Relaxed crystal structures

NaTa3N4 (Pnnm), no spin, relaxed in r2SCAN:
{"group": "Pnnm", "cell": {"a": 10.523, "b": 5.295, "c": 3.031}, "sites": [["Na", "2a", 0, 0, 0], ["Ta", "2d", 0, 0.5, 0.5], ["Ta", "4g", 0.2548, 0.6543, 0], ["N", "4g", 0.1209, 0.3385, 0], ["N", "4g", 0.3709, 0.3045, 0]]}

Zr9Ta7N24 (R-3), relaxed in r2SCAN:
{"group": "R-3", "cell": {"a": 14.146, "c": 8.595}, "sites": [["Ta", "3b", 0, 0, 0.5], ["Zr", "9d", 0.5, 0, 0.5], ["Ta", "18f", 0.1082, 0.1774, 0.1442], ["Zr", "18f", 0.8929, 0.3198, 0.8547], ["N", "18f", 0.9204, 0.0667, 0.6255], ["N", "18f", 0.1763, 0.6053, 0.5583], ["N", "18f", 0.5249, 0.0018, 0.247], ["N", "18f", 0.399, 0.3329, 0.5709]]}

Hf7Ta5N18 (P3), relaxed in r2SCAN:
{"group": "P3", "cell": {"a": 5.388, "c": 14.49}, "sites": [["Hf", "1a", 0, 0, 0.145], ["Hf", "1a", 0, 0, 0.3608], ["Ta", "1a", 0, 0, 0.6427], ["Hf", "1a", 0, 0, 0.8579], ["Ta", "1c", "2/3", "1/3", 0.477], ["Hf", "1c", "2/3", "1/3", 0.6925], ["Ta", "1c", "2/3", "1/3", 0.9785], ["Hf", "1c", "2/3", "1/3", 0.1926], ["Ta", "1b", "1/3", "2/3", 0.8091], ["Hf", "1b", "1/3", "2/3", 0.0238], ["Ta", "1b", "1/3", "2/3", 0.3104], ["Hf", "1b", "1/3", "2/3", 0.5263], ["N", "3d", 0.2949, -0.0213, 0.2535], ["N", "3d", 0.685, -0.0244, 0.7496], ["N", "3d", 0.9573, 0.3095, 0.5843], ["N", "3d", 0.3697, 0.3301, 0.0829], ["N", "3d", 0.6258, 0.643, 0.9149], ["N", "3d", 0.0189, 0.6436, 0.419]]}

Hf9Ta7N24 (P-1), relaxed in r2SCAN:
{"group": "P-1", "cell": {"a": 8.598, "b": 8.595, "c": 8.598, "alpha": 109.62, "beta": 109.62, "gamma": 109.28}, "sites": [["Hf", "1h", 0.5, 0.5, 0.5], ["Ta", "1d", 0.5, 0, 0], ["Ta", "1c", 0, 0.5, 0], ["Ta", "1b", 0, 0, 0.5], ["Ta", "2i", 0.2517, 0.2123, 0.9615], ["Ta", "2i", 0.7502, 0.2898, 0.5381], ["Hf", "2i", 0.9637, 0.2507, 0.214], ["Hf", "2i", 0.2118, 0.9615, 0.2507], ["Hf", "2i", 0.536, 0.7517, 0.2868], ["Hf", "2i", 0.2883, 0.5383, 0.7519], ["N", "2i", 0.5257, 0.7759, 0.544], ["N", "2i", 0.5537, 0.5426, 0.7836], ["N", "2i", 0.7736, 0.5427, 0.5345], ["N", "2i", 0.7224, 0.983, 0.9536], ["N", "2i", 0.9444, 0.7206, 0.9909], ["N", "2i", 0.9911, 0.9525, 0.7197], ["N", "2i", 0.7777, 0.7328, 0.2615], ["N", "2i", 0.2712, 0.7813, 0.7263], ["N", "2i", 0.7346, 0.2719, 0.7804], ["N", "2i", 0.9677, 0.5142, 0.2348], ["N", "2i", 0.2261, 0.9519, 0.5077], ["N", "2i", 0.5072, 0.2256, 0.9595]]}

Hf9Ta7N24 (Pm), relaxed in r2SCAN:
{"group": "Pm", "cell": {"a": 8.213, "b": 6.184, "c": 8.303, "beta": 89.98}, "sites": [["Hf", "1a", 0.313, 0, 0.979], ["Ta", "1b", 0.3137, 0.5, 0.9762], ["Ta", "1a", 0.1814, 0, 0.4771], ["Ta", "1b", 0.1815, 0.5, 0.4737], ["Ta", "2c", 0.6793, 0.2498, 0], ["Ta", "2c", 0.8145, 0.2501, 0.5008], ["Hf", "1a", 0.497, 0, 0.2983], ["Hf", "1b", 0.4988, 0.5, 0.2974], ["Hf", "1a", 0.9988, 0, 0.7985], ["Hf", "1b", 0.9992, 0.5, 0.7983], ["Hf", "2c", 0.4973, 0.2489, 0.6766], ["Hf", "2c", -0.0052, 0.25, 0.1772], ["N", "1a", 0.8639, 0, 0.0285], ["N", "1b", 0.8609, 0.5, 0.0285], ["N", "1a", 0.6318, 0, 0.5278], ["N", "1b", 0.6332, 0.5, 0.5277], ["N", "1a", 0.5624, 0, 0.8741], ["N", "1b", 0.5579, 0.5, 0.8732], ["N", "1a", 0.9367, 0, 0.3771], ["N", "1b", 0.9375, 0.5, 0.3757], ["N", "1a", 0.1914, 0, 0.2308], ["N", "1b", 0.1911, 0.5, 0.227], ["N", "1a", 0.3048, 0, 0.7171], ["N", "1b", 0.3026, 0.5, 0.7272], ["N", "2c", 0.1274, 0.2556, 0.9458], ["N", "2c", 0.3644, 0.252, 0.4456], ["N", "2c", 0.4395, 0.2571, 0.1034], ["N", "2c", 0.0579, 0.251, 0.5994], ["N", "2c", 0.8027, 0.2494, 0.7478], ["N", "2c", 0.6956, 0.2485, 0.2483]]}
